Relaxed structures from a DFT study of one HCl molecule in densified amorphous SiO2

They can include metastable forms, forms that only their symmetry keeps from distorting, and reference structures, such as a clean host or a free molecule. Many lattices were held, and may come from another functional. Learned potentials proposed many of the starting structures, and made any amorphous part.

A cell of the film with one added HCl (1 Cl, 1 H, 80 O and 40 Si atoms), relaxed in r2SCAN+rVV10:
122
Lattice="11.6422 0.1301 0.0149 0.13 11.452 -0.1312 0.0149 -0.1336 11.8548" pbc="T T T"
O 7.155 8.716 -0.089
O 8.413 1.843 0.049
Si 2.763 4.307 0.019
O 10.118 4.665 0.007
Si 9.219 6.012 0.178
O 0.283 7.164 0.22
Si 2.805 1.481 0.32
Si 11.332 3.635 0.308
O 7.651 5.685 0.387
O 10.31 11.412 0.496
O 4.076 0.53 0.61
O 3.147 5.716 0.729
O 3.208 2.974 0.848
Si 5.696 11.453 0.777
Si 6.717 4.513 1.031
Si 3.619 7.251 0.987
O 1.529 0.926 1.129
O 5.231 7.388 1.114
Si 6.344 8.548 1.337
O 9.709 6.795 1.518
Si 7.855 1.901 1.565
O 5.649 10.02 1.569
O 6.464 1.082 1.707
Si 11.3 7.06 1.724
O 7.677 3.47 1.823
O 11.269 3.295 1.895
Si 10.114 11.494 2.092
O 5.709 4.881 2.259
O 0.335 5.613 2.343
O 2.987 7.829 2.366
O 2.322 10.355 2.448
O 9.018 1.322 2.526
Si 1.344 0.258 2.572
O 7.229 8.095 2.609
O 11.526 8.211 2.816
O 9.39 10.227 2.776
O 11.57 11.536 2.759
Si 11.412 4.416 3.073
Si 2.8 9.107 3.347
O 1.828 1.304 3.708
Si 5.885 4.385 3.809
O 9.995 4.64 3.801
O 0.958 3.817 4.046
O 5.768 2.777 4.068
O 4.161 9.57 4.091
Si 7.637 7.937 4.173
O 7.35 4.777 4.337
O 8.833 6.867 4.416
Si 0.172 8.246 4.399
Si 9.392 10.177 4.412
O 1.694 8.793 4.489
O 11.002 2.093 4.619
Si 0.944 2.317 4.619
O 4.698 5.089 4.636
Si 8.831 5.267 4.721
O 8.075 9.359 4.798
O 5.418 0.293 4.928
O 10.727 9.438 4.95
O 9.149 0.225 5.13
O 6.399 7.501 5.09
O 0.099 6.888 5.299
Si 4.555 10.562 5.308
Si 5.448 1.861 5.358
Si 10.218 1.26 5.748
O 2.311 5.522 5.663
Si 3.877 5.735 5.848
O 4.045 7.352 5.936
O 3.238 11.295 5.931
O 4.017 2.284 5.978
O 1.521 2.185 6.104
O 9.074 4.826 6.266
Si 5.478 8.007 6.309
Si 1.057 6.192 6.421
O 5.318 9.617 6.405
O 11.378 0.418 6.484
Si 2.834 1.372 6.582
O 6.446 2.086 6.597
O 9.498 2.27 6.761
O 0.352 4.961 7.179
O 4.426 5.185 7.288
Si 9.146 3.703 7.433
O 1.526 7.255 7.55
Cl 9.319 7.488 7.632
O 5.958 7.305 7.711
O 0.611 9.659 7.652
O 9.787 10.724 7.831
Si 11.388 11.127 7.769
O 2.727 1.305 8.177
Si 6.766 2.203 8.176
O 7.779 3.459 8.255
Si 5.073 6.135 8.445
H 8.8 8.228 8.549
Si 1.243 8.495 8.541
O 7.399 0.759 8.561
O 10.183 4.053 8.612
Si 0.084 4.382 8.664
Si 8.621 11.125 8.89
O 0.313 0.52 9.004
O 0.999 3.105 9.037
Si 1.536 1.585 9.24
O 5.562 2.576 9.222
O 2.615 9.048 9.223
O 3.939 6.855 9.34
O 7.806 9.788 9.412
O 5.864 5.18 9.476
O 0.165 8.13 9.708
O 0.277 5.552 9.767
O 5.211 9.06 10.021
O 9.474 0.316 10.099
Si 3.776 8.291 10.059
Si 5.247 3.852 10.193
O 3.643 4.061 10.473
Si 11.334 6.975 10.569
Si 6.658 9.575 10.56
O 2.299 1.384 10.65
O 9.706 6.809 10.768
O 6.44 11.047 11.204
O 11.006 2.135 11.349
Si 9.821 1.031 11.454
O 3.237 8.056 11.571
O 5.95 3.687 11.651
O 1.158 3.982 11.74

A cell of the film with one added HCl (1 Cl, 1 H, 80 O and 40 Si atoms), relaxed in r2SCAN+rVV10:
122
Lattice="11.6422 0.1301 0.0149 0.13 11.452 -0.1312 0.0149 -0.1336 11.8548" pbc="T T T"
Si 2.772 4.303 -0.033
O 10.103 4.577 0.049
O 8.446 1.915 0.064
Si 9.198 5.904 0.122
O 0.28 7.032 0.11
Si 2.821 1.48 0.302
Si 11.37 3.603 0.28
O 7.621 5.642 0.323
O 4.082 0.536 0.641
O 10.358 0.244 0.688
O 3.129 5.714 0.676
O 3.233 2.979 0.798
Si 5.706 11.454 0.771
Si 3.58 7.25 0.931
Si 6.671 4.497 0.992
O 1.535 0.953 1.114
O 5.177 7.368 1.141
Si 6.293 8.531 1.258
O 9.684 6.773 1.403
O 5.656 10.015 1.546
Si 7.868 1.923 1.573
Si 11.278 7.016 1.624
O 6.503 1.061 1.693
O 7.627 3.483 1.821
O 11.311 3.226 1.865
O 5.677 4.882 2.224
Si 10.043 0.171 2.257
O 0.283 5.568 2.274
O 2.907 7.838 2.283
O 2.343 10.386 2.426
O 7.255 8.083 2.481
Si 1.376 0.294 2.566
O 9.021 1.402 2.578
O 11.514 8.17 2.715
O 9.431 10.311 2.709
O 11.486 0.115 2.956
Si 11.393 4.374 3.032
Si 2.78 9.101 3.29
O 1.881 1.352 3.683
Si 5.884 4.361 3.766
O 9.969 4.591 3.753
O 5.746 2.753 4.013
O 0.935 3.827 4.033
O 4.156 9.52 4.035
Si 7.633 7.932 4.053
O 7.345 4.748 4.314
O 8.825 6.858 4.314
Si 0.156 8.195 4.304
Si 9.404 10.171 4.335
O 1.666 8.769 4.418
O 11.033 2.075 4.613
Si 0.968 2.325 4.608
O 4.713 5.064 4.608
Si 8.824 5.268 4.668
O 8.074 9.353 4.676
O 5.415 0.268 4.866
O 10.709 9.377 4.872
O 6.395 7.503 4.978
O 9.176 0.192 5.116
O 0.094 6.824 5.195
Si 4.557 10.529 5.238
Si 5.446 1.835 5.307
O 2.332 5.479 5.586
Si 10.211 1.262 5.729
Si 3.888 5.711 5.81
O 3.228 11.251 5.849
O 4.058 7.327 5.89
O 4.027 2.235 5.97
O 1.541 2.167 6.091
O 9.08 4.919 6.241
Si 5.498 7.985 6.228
Si 1.054 6.127 6.316
O 5.332 9.593 6.335
O 11.344 0.463 6.546
Si 2.839 1.314 6.548
O 6.459 2.083 6.528
O 9.421 2.314 6.639
O 0.367 4.89 7.088
O 4.431 5.17 7.255
Si 9.124 3.734 7.355
O 1.521 7.206 7.428
O 6.008 7.272 7.617
O 0.53 9.586 7.562
Si 11.357 11.077 7.778
O 9.763 10.686 7.86
O 2.726 1.172 8.139
Si 6.766 2.233 8.107
O 7.752 3.518 8.174
Si 5.096 6.142 8.385
Si 1.177 8.416 8.433
O 7.423 0.814 8.513
O 10.196 3.996 8.528
Si 0.113 4.268 8.562
O 1.011 2.984 8.929
Si 8.582 11.133 8.884
O 0.337 0.388 9.047
O 5.554 2.601 9.149
Si 1.552 1.478 9.215
O 3.957 6.896 9.244
O 2.497 9.004 9.171
O 7.683 9.838 9.322
O 5.86 5.201 9.45
O 11.722 8.079 9.551
O 0.335 5.407 9.689
O 5.078 9.194 9.88
Si 3.718 8.314 9.972
O 9.416 0.358 10.103
Si 5.236 3.861 10.138
O 3.631 4.07 10.41
Si 11.342 6.814 10.464
Si 6.539 9.618 10.455
O 2.334 1.349 10.624
O 9.702 6.563 10.614
H 9.224 8.273 10.979
O 11.04 2.195 11.196
O 6.406 11.063 11.179
Si 9.841 1.125 11.406
O 3.241 8.048 11.5
O 5.915 3.669 11.607
O 6.953 8.518 11.605
Cl 9.751 9.294 11.562
O 1.174 3.97 11.706

A cell of the film with one added HCl (1 Cl, 1 H, 80 O and 40 Si atoms), relaxed in r2SCAN+rVV10:
122
Lattice="11.6234 0.0906 0.259 0.0904 11.5433 0.0613 0.2577 0.0602 11.6599" pbc="T T T"
Si 0.68 8.496 0.194
O 11.242 9.809 0.36
O 5.486 3.903 0.687
O 4.109 6.857 0.791
O 1.088 3.15 1.004
O 9.682 5.8 1.063
O 8.362 1.26 1.173
Si 3.628 0.406 1.305
O 6.866 9.185 1.313
O 4.863 1.449 1.459
O 0.536 7.507 1.452
Si 4.89 3.015 1.906
O 4.097 10.511 1.96
O 2.333 1.025 2.059
Si 1.939 2.59 2.263
O 9.661 3.341 2.255
O 3.356 3.407 2.288
Si 9.302 4.932 2.378
Si 4.161 6.791 2.423
Si 9.127 1.835 2.483
O 7.711 5.064 2.586
O 9.115 9.832 2.554
Si 7.484 9.661 2.733
O 10.295 0.71 2.755
O 2.633 6.401 2.83
Si 1.405 7.462 2.822
O 1.997 8.965 2.874
O 5.262 5.817 3.057
O 4.462 8.253 3.084
Si 3.483 9.542 3.078
O 5.815 3.315 3.204
O 6.919 11.068 3.394
Si 6.431 4.793 3.52
Si 10.037 10.799 3.492
O 1.069 2.695 3.608
O 10.081 5.559 3.636
O 8.092 1.8 3.759
O 7.1 8.516 3.815
O 0.481 7.044 4.041
O 11.33 10.12 4.144
O 3.348 10.44 4.396
Si 7.642 0.403 4.476
Si 10.764 6.436 4.799
O 9.1 11.119 4.777
O 6.934 4.949 5.041
O 0.802 0.44 5.061
Si 0.893 2.052 5.09
O 9.805 7.631 5.322
Si 6.482 8.664 5.296
Si 0.257 10.514 5.341
O 5.506 9.908 5.569
O 4.306 0.824 5.731
Si 4.168 10.783 5.726
O 5.734 7.307 5.75
O 1.22 9.319 5.82
O 7.009 0.487 5.944
O 2.202 2.445 5.939
O 11.195 2.813 5.988
O 11.101 5.456 6.034
O 7.721 8.901 6.302
O 4.564 3.331 6.427
O 3.291 7.86 6.355
O 8.933 3.952 6.454
Si 7.676 4.965 6.482
Si 3.618 2.028 6.557
Si 8.892 7.843 6.64
Si 10.529 4.096 6.701
O 10.813 10.72 6.792
Si 2.338 9.024 6.918
O 8.254 6.401 6.991
Si 4.678 7.314 6.979
O 3.274 10.356 7.024
O 4.328 5.821 7.406
Si 7.144 0.172 7.536
Si 4.988 4.377 7.583
O 6.585 4.537 7.579
O 9.681 8.561 7.853
Si 9.976 10.163 8.038
O 3.472 1.55 8.117
O 6.915 1.665 8.142
O 8.635 11.069 8.081
O 5.269 8.223 8.19
O 6.067 10.75 8.211
Cl 0.36 1.513 8.275
O 10.839 4.203 8.284
O 1.739 8.549 8.335
O 0.912 6.022 8.629
H 1.255 0.691 8.711
O 4.377 3.804 8.959
Si 5.512 9.529 9.134
Si 1.65 7.277 9.332
O 10.808 10.25 9.412
Si 3.911 2.34 9.466
Si 11.381 5.121 9.499
Si 6.762 2.044 9.707
O 4.058 9.925 9.743
O 3.143 7.02 9.934
O 6.984 3.594 10.04
O 5.23 1.662 10.14
O 10.097 5.9 10.125
O 1.485 10.983 10.113
O 6.582 9.185 10.328
O 7.929 1.229 10.413
O 0.504 4.15 10.382
O 2.678 2.566 10.477
O 5.329 5.687 10.456
O 0.668 7.645 10.553
Si 2.906 10.431 10.748
Si 11.497 10.873 10.724
O 10.523 0.622 11.12
Si 6.45 4.697 11.079
Si 3.909 6.153 11.079
Si 1.826 3.747 11.213
O 8.759 7.907 11.305
O 3.465 0.145 11.447
Si 8.924 0.54 11.448
O 2.851 4.982 11.441
O 7.744 5.559 11.431
Si 9.155 6.329 11.374
O 8.65 10.518 11.398
Si 7.757 9.18 11.465
O 2.437 9.212 11.726

A cell of the film with one added HCl (1 Cl, 1 H, 80 O and 40 Si atoms), relaxed in r2SCAN+rVV10:
122
Lattice="11.6234 0.0906 0.259 0.0904 11.5433 0.0613 0.2577 0.0602 11.6599" pbc="T T T"
Si 0.649 8.581 0.136
O 5.467 3.932 0.686
O 4.151 6.933 0.751
O 8.403 1.264 1.128
O 1.066 3.238 1.096
O 9.678 5.803 1.061
Si 3.617 0.436 1.265
O 6.876 9.192 1.282
O 0.473 7.647 1.433
O 4.852 1.474 1.457
Si 4.881 3.038 1.907
O 4.08 10.54 1.923
O 2.313 1.048 2.01
Si 1.937 2.6 2.308
O 9.646 3.345 2.252
O 3.35 3.424 2.308
Si 9.286 4.937 2.374
Si 4.182 6.857 2.375
Si 9.133 1.828 2.46
O 9.099 9.822 2.532
O 7.695 5.092 2.577
O 10.298 0.697 2.741
O 2.609 6.492 2.707
Si 7.472 9.649 2.717
Si 1.357 7.553 2.779
O 1.992 9.03 2.886
O 5.241 5.853 3.043
O 4.454 8.298 3.078
Si 3.485 9.599 3.071
O 5.806 3.345 3.202
O 6.904 11.051 3.384
Si 6.418 4.823 3.519
Si 10.026 10.783 3.468
O 10.062 5.551 3.64
O 8.081 1.785 3.718
O 1.125 2.64 3.692
O 7.082 8.497 3.793
O 0.475 7.011 3.986
H 2.482 5.556 4.073
O 11.296 10.046 4.104
O 3.386 10.502 4.387
Si 7.636 0.396 4.452
Si 10.777 6.394 4.809
O 9.095 11.114 4.754
O 0.768 0.358 5.001
O 6.949 4.942 5.038
Si 0.893 1.959 5.148
Cl 2.58 4.988 5.238
Si 6.481 8.63 5.287
Si 0.249 10.431 5.296
O 9.852 7.596 5.374
O 5.508 9.874 5.576
O 5.734 7.276 5.757
O 1.235 9.25 5.768
Si 4.182 10.761 5.754
O 7.011 0.504 5.921
O 4.345 0.787 5.86
O 11.091 5.383 6.026
O 11.196 2.708 6.066
O 2.121 2.203 6.152
O 7.736 8.864 6.271
O 3.311 7.826 6.404
O 8.943 3.913 6.49
Si 7.679 4.924 6.49
O 4.498 3.257 6.555
Si 3.592 1.931 6.714
Si 10.546 4.028 6.731
Si 8.891 7.806 6.658
O 10.809 10.656 6.745
Si 2.326 8.985 6.908
O 8.246 6.366 7.005
Si 4.705 7.288 7.015
O 3.249 10.321 7.014
Si 7.133 0.194 7.513
O 4.397 5.812 7.519
O 6.586 4.461 7.568
Si 4.986 4.334 7.654
O 9.642 8.553 7.884
Si 9.956 10.157 8.003
O 8.634 11.089 8.034
O 6.885 1.676 8.138
O 5.311 8.226 8.195
O 6.069 10.76 8.182
O 3.448 1.491 8.28
O 10.904 4.12 8.312
O 1.687 8.538 8.314
O 0.908 5.999 8.649
O 4.388 3.777 9.045
Si 5.529 9.545 9.122
Si 1.626 7.278 9.327
O 10.829 10.321 9.337
Si 11.393 5.082 9.518
Si 3.921 2.321 9.587
Si 6.775 2.06 9.707
O 4.069 9.942 9.713
O 3.129 7.045 9.92
O 1.502 11.089 10.016
O 7 3.61 10.052
O 10.093 5.856 10.122
O 5.274 1.663 10.213
O 6.613 9.223 10.309
O 7.965 1.243 10.364
O 0.523 4.135 10.417
O 5.324 5.704 10.447
O 0.642 7.662 10.544
O 2.718 2.605 10.624
Si 11.538 10.962 10.627
Si 2.894 10.496 10.667
O 10.547 0.71 10.996
Si 6.444 4.717 11.078
Si 3.911 6.196 11.065
Si 1.834 3.796 11.297
O 8.787 7.918 11.28
O 3.477 0.178 11.401
Si 8.964 0.562 11.394
O 7.731 5.589 11.432
Si 9.157 6.331 11.365
Si 7.791 9.201 11.441
O 8.697 10.534 11.375
O 2.837 5.057 11.489
O 2.407 9.282 11.655
O 11.493 9.965 11.93

A cell of the film with one added HCl (1 Cl, 1 H, 80 O and 40 Si atoms), relaxed in r2SCAN+rVV10:
122
Lattice="11.6234 0.0906 0.259 0.0904 11.5433 0.0613 0.2577 0.0602 11.6599" pbc="T T T"
O 2.186 9.235 0.101
Si 0.708 8.535 0.24
O 5.337 4.045 0.378
O 4.265 7.047 0.745
O 9.861 5.763 0.962
O 8.404 1.232 1.137
Si 3.629 0.603 1.273
O 4.881 1.642 1.284
O 1.17 3.555 1.292
O 6.938 9.057 1.287
O 0.566 7.67 1.586
Si 4.993 3.211 1.717
O 2.367 1.293 2.015
O 4.055 10.754 2.051
O 9.586 3.356 2.245
Si 9.484 4.99 2.339
Si 2.104 2.84 2.424
O 3.546 3.615 2.358
Si 4.284 7.009 2.381
Si 9.12 1.819 2.469
O 9.135 9.757 2.529
O 7.986 5.506 2.642
O 10.291 0.681 2.741
O 6.202 3.635 2.705
Si 7.513 9.552 2.721
O 2.765 6.59 2.794
Si 1.492 7.594 2.919
O 5.414 6.05 3.01
O 2.053 9.113 3.035
O 4.535 8.475 3.066
Si 3.527 9.746 3.171
O 6.932 10.956 3.34
Si 6.635 5.045 3.376
O 10.442 5.472 3.539
Si 10.004 10.768 3.473
O 8.098 1.755 3.736
O 7.1 8.441 3.836
O 1.394 2.818 3.876
Cl 5.232 1.624 4.088
O 11.263 10.029 4.136
O 0.636 7.044 4.155
Si 7.567 0.366 4.431
O 3.437 10.598 4.545
O 9.052 11.091 4.74
Si 10.921 6.345 4.807
O 0.759 0.389 4.867
O 7.035 4.934 4.945
Si 0.9 1.964 5.17
H 4.872 1.257 5.325
O 9.823 7.441 5.286
Si 6.482 8.588 5.321
Si 0.239 10.478 5.288
O 5.501 9.82 5.685
O 5.695 7.246 5.774
O 1.208 9.296 5.796
O 7.016 0.374 5.953
O 11.161 2.697 6.003
Si 4.165 10.657 5.97
O 11.183 5.346 6.056
O 7.757 8.808 6.281
O 4.283 0.658 6.402
O 1.978 2.053 6.364
Si 7.674 4.912 6.441
O 3.223 7.75 6.398
O 8.965 3.934 6.539
Si 8.927 7.745 6.604
O 4.262 3.202 6.685
Si 10.575 4.008 6.751
O 10.85 10.777 6.778
Si 2.233 8.893 6.946
Si 3.397 1.885 7.044
O 8.221 6.344 7.019
Si 4.643 7.258 7.014
O 3.208 10.171 7.173
O 6.496 4.406 7.411
Si 7.161 0.111 7.545
O 4.304 5.769 7.471
Si 4.915 4.311 7.666
O 9.77 8.52 7.753
Si 10.011 10.126 7.988
O 6.935 1.617 8.126
O 8.65 10.996 8.08
O 5.245 8.203 8.19
O 6.092 10.7 8.249
O 11.015 4.046 8.321
O 1.555 8.454 8.328
O 3.252 1.58 8.617
O 1.024 5.92 8.72
O 4.433 3.825 9.134
Si 5.529 9.48 9.166
Si 1.663 7.242 9.394
O 10.848 10.234 9.355
Si 11.486 5.009 9.544
Si 6.86 2.105 9.667
Si 3.98 2.411 9.807
O 4.111 9.929 9.814
O 7.053 3.692 9.887
O 3.213 7.168 9.89
O 10.165 5.812 10.06
O 1.514 11.014 10.057
O 5.377 1.7 10.225
O 5.434 5.916 10.327
O 6.628 9.091 10.317
O 8.078 1.355 10.356
O 0.613 4.103 10.488
O 0.741 7.562 10.675
Si 2.917 10.491 10.744
Si 11.55 10.87 10.655
Si 6.496 4.822 10.902
O 10.566 0.62 11.027
O 2.9 2.751 10.952
Si 4.026 6.344 11.042
O 8.877 7.895 11.239
Si 9.258 6.305 11.322
O 8.617 10.54 11.347
O 3.461 0.221 11.44
Si 8.973 0.547 11.397
Si 1.922 3.965 11.44
O 7.824 5.559 11.41
Si 7.823 9.134 11.434
O 2.893 5.257 11.471
O 11.502 9.869 11.953

A cell of the film with one added HCl (1 Cl, 1 H, 80 O and 40 Si atoms), relaxed in r2SCAN+rVV10:
122
Lattice="11.6234 0.0906 0.259 0.0904 11.5433 0.0613 0.2577 0.0602 11.6599" pbc="T T T"
Si 0.609 8.517 0.155
O 11.171 9.825 0.315
O 5.413 3.914 0.64
O 4.048 6.867 0.746
O 1.015 3.175 0.968
O 9.618 5.797 1.018
O 8.292 1.266 1.133
Si 3.555 0.416 1.254
O 6.796 9.183 1.273
O 4.79 1.46 1.413
O 0.456 7.526 1.415
Si 4.819 3.024 1.859
O 4.026 10.526 1.919
O 2.259 1.04 2.005
Si 1.869 2.602 2.222
O 9.589 3.345 2.223
O 3.286 3.42 2.246
Si 9.234 4.937 2.338
Si 9.054 1.837 2.446
Si 4.092 6.805 2.378
O 7.644 5.08 2.542
O 9.043 9.832 2.515
O 10.223 0.713 2.72
Si 7.413 9.661 2.692
O 2.563 6.415 2.78
Si 1.334 7.475 2.778
O 1.926 8.978 2.837
O 5.193 5.83 3.015
O 4.392 8.266 3.04
Si 3.411 9.556 3.035
O 5.749 3.327 3.154
O 6.848 11.068 3.355
Si 6.362 4.805 3.474
Si 9.965 10.8 3.452
O 1.008 2.703 3.574
O 10.015 5.563 3.598
O 8.019 1.802 3.721
O 7.029 8.515 3.773
O 0.416 7.049 4.002
O 11.257 10.12 4.105
Si 7.57 0.403 4.437
O 3.276 10.453 4.354
O 9.028 11.12 4.738
Si 10.693 6.453 4.755
O 0.717 0.447 5.019
O 6.872 4.95 4.995
Si 0.828 2.055 5.055
O 9.731 7.645 5.274
Si 6.407 8.666 5.253
O 5.434 9.912 5.523
Si 11.807 10.607 5.562
O 4.238 0.834 5.683
O 5.66 7.308 5.708
Si 4.1 10.792 5.683
O 1.156 9.329 5.778
O 6.938 0.489 5.905
O 2.126 2.44 5.921
O 11.135 2.828 5.96
O 11.023 5.481 6.005
O 3.22 7.868 6.321
O 7.645 8.906 6.259
O 4.486 3.34 6.384
O 8.864 3.96 6.431
Si 7.601 4.973 6.441
Si 3.552 2.028 6.525
Si 10.459 4.114 6.648
Si 8.818 7.852 6.595
O 10.742 10.716 6.755
O 8.186 6.406 6.944
Si 4.606 7.318 6.941
Si 2.271 9.04 6.88
O 3.212 10.366 6.982
O 4.252 5.825 7.368
Si 7.072 0.174 7.497
Si 4.911 4.381 7.545
O 6.509 4.544 7.534
O 9.607 8.562 7.811
Si 9.905 10.163 8.005
O 8.564 11.072 8.04
O 3.427 1.548 8.081
O 6.847 1.668 8.103
O 5.207 8.224 8.147
O 5.998 10.752 8.172
Cl 0.352 1.371 8.3
O 10.796 4.189 8.25
O 1.665 8.564 8.292
H 11.255 2.537 8.586
O 0.84 6.042 8.586
O 4.308 3.806 8.922
Si 5.444 9.529 9.095
Si 1.583 7.298 9.293
Si 3.846 2.337 9.432
O 10.724 10.242 9.382
Si 11.321 5.148 9.469
Si 6.698 2.053 9.667
O 3.994 9.916 9.707
O 3.078 7.033 9.884
O 6.919 3.607 9.993
O 5.171 1.67 10.109
O 10.023 5.901 10.081
O 1.421 10.961 10.067
O 0.442 4.145 10.325
O 6.519 9.181 10.284
O 7.879 1.252 10.368
O 5.259 5.697 10.408
O 2.624 2.579 10.454
O 0.602 7.65 10.52
Si 2.833 10.433 10.701
Si 11.447 10.891 10.668
Si 6.378 4.707 11.032
Si 3.841 6.169 11.034
O 10.456 0.631 11.078
Si 1.766 3.758 11.176
Si 9.083 6.337 11.337
O 8.698 7.916 11.268
O 3.401 0.148 11.397
Si 8.86 0.547 11.407
O 2.773 5.006 11.397
O 7.672 5.569 11.387
Si 7.689 9.186 11.425
O 8.57 10.53 11.36
O 2.375 9.214 11.694

A cell of the film with one added HCl (1 Cl, 1 H, 80 O and 40 Si atoms), relaxed in r2SCAN+rVV10:
122
Lattice="11.6575 -0.2439 0.1905 -0.2482 11.7845 -0.1265 0.1936 -0.1264 11.6049" pbc="T T T"
O 1.235 5.701 0.173
O 7.483 7.852 0.21
O 2.85 9.884 0.223
Si 7.096 6.264 0.302
Si 1.68 10.972 0.268
O 4.502 2.827 0.376
Si 10.792 9.187 0.397
O 5.342 9.265 0.62
O 5.637 0.551 0.822
O 3.498 7.473 0.762
O 8.143 5.2 0.928
Si 4.22 6.051 0.933
O -0.08 8.192 0.905
Si 9.719 4.916 0.994
Si 3.845 9 1.115
O 10.184 3.377 1.272
O 5.792 6.175 1.28
O 9.879 9.886 1.54
Si 5.054 1.878 1.559
Si 1.608 5.383 1.727
O 1.454 11.285 1.816
O 3.217 5.263 1.948
O 0.019 1.498 2.049
O 1.018 3.921 2.058
O 10.239 5.914 2.167
Si 11.308 2.828 2.319
O 6.24 2.606 2.398
Si 11.267 7.132 2.46
O 3.866 1.555 2.618
O 0.974 6.571 2.661
O 3.703 9.252 2.714
Si 0.774 0.351 2.931
Si 10.052 9.788 3.163
Cl 7.616 7.415 3.419
O 10.632 8.266 3.462
O 10.657 3.111 3.745
O 11.138 10.877 3.682
Si 6.494 3.331 3.826
O 5.58 4.655 3.884
O 8.682 10.273 3.878
O 8.077 3.648 4.01
O 4.471 7.098 4.011
O 1.756 0.91 4.08
Si 3.283 1.439 4.136
Si 3.637 8.486 4.14
O 8.978 1.176 4.35
H 8.408 6.893 4.294
Si 9.32 2.747 4.54
O 2.068 8.188 4.503
Si 4.936 5.787 4.843
Si 8.231 11.528 4.809
O 3.196 2.847 4.905
O 6.861 -0.184 5.023
O 4.286 0.5 5.01
O 6.121 2.36 5.073
O 4.326 9.383 5.313
O 0.94 4.072 5.51
O 3.561 5.25 5.532
Si 5.763 0.869 5.592
Si 2.552 4.002 5.817
O 6.123 6.187 5.884
Si 1.225 8.071 5.878
O 9.807 3.147 6.02
O 11.311 7.366 6.012
O 8.85 6.209 6.162
O 8.912 11.33 6.251
Si 11.252 3.606 6.631
O 1.467 9.524 6.58
Si 7.367 6.173 6.904
Si 10.288 6.46 6.923
O 1.912 6.975 6.87
Si 4.794 9.331 6.859
O 6.384 9.572 7.062
O 5.809 0.865 7.215
O 10.969 5.053 7.276
O 2.621 3.723 7.412
O 4.382 7.862 7.437
O 11.532 2.459 7.706
O 7.176 4.868 7.833
O 4.198 10.54 7.766
Si 9.097 11.381 7.841
O 7.447 7.448 7.859
Si 2.99 7.29 8.055
Si 1.419 9.669 8.203
O 10.891 -0.036 8.342
Si 7.268 8.972 8.29
O 9.967 7.123 8.373
O 8.581 9.936 8.417
Si 5.09 0.142 8.477
O 8.483 0.843 8.583
O 11.55 9.098 8.746
O 1.756 11.113 8.711
O 3.193 5.893 8.827
Si 11.422 1.41 8.912
Si 2.477 4.414 8.857
O 2.407 8.561 8.884
O 3.868 1.075 8.977
O 1.223 1.658 9.378
Si 7.12 4.367 9.361
O 0.956 4.614 9.38
Si 10.873 7.857 9.48
Si 2.445 0.656 9.602
O 8.39 3.396 9.554
O 5.8 3.467 9.659
O 6.509 8.864 9.718
O 6.05 -0.089 9.774
Si 8.771 1.861 9.833
O 0.383 7.105 9.805
O 3.175 3.415 9.913
O 10.372 1.85 10.072
O 7.11 5.632 10.372
Si 0.433 5.655 10.502
Si 4.56 3.636 10.686
O 10.102 8.476 10.772
O 7.899 1.323 11.084
O 4.45 5.173 11.13
Si 6.848 0.093 11.197
O 2.598 0.37 11.188
O 10.565 5.144 11.16
O 0.469 10.309 11.246
Si 6.843 9.032 11.299
O 7.469 10.534 11.406
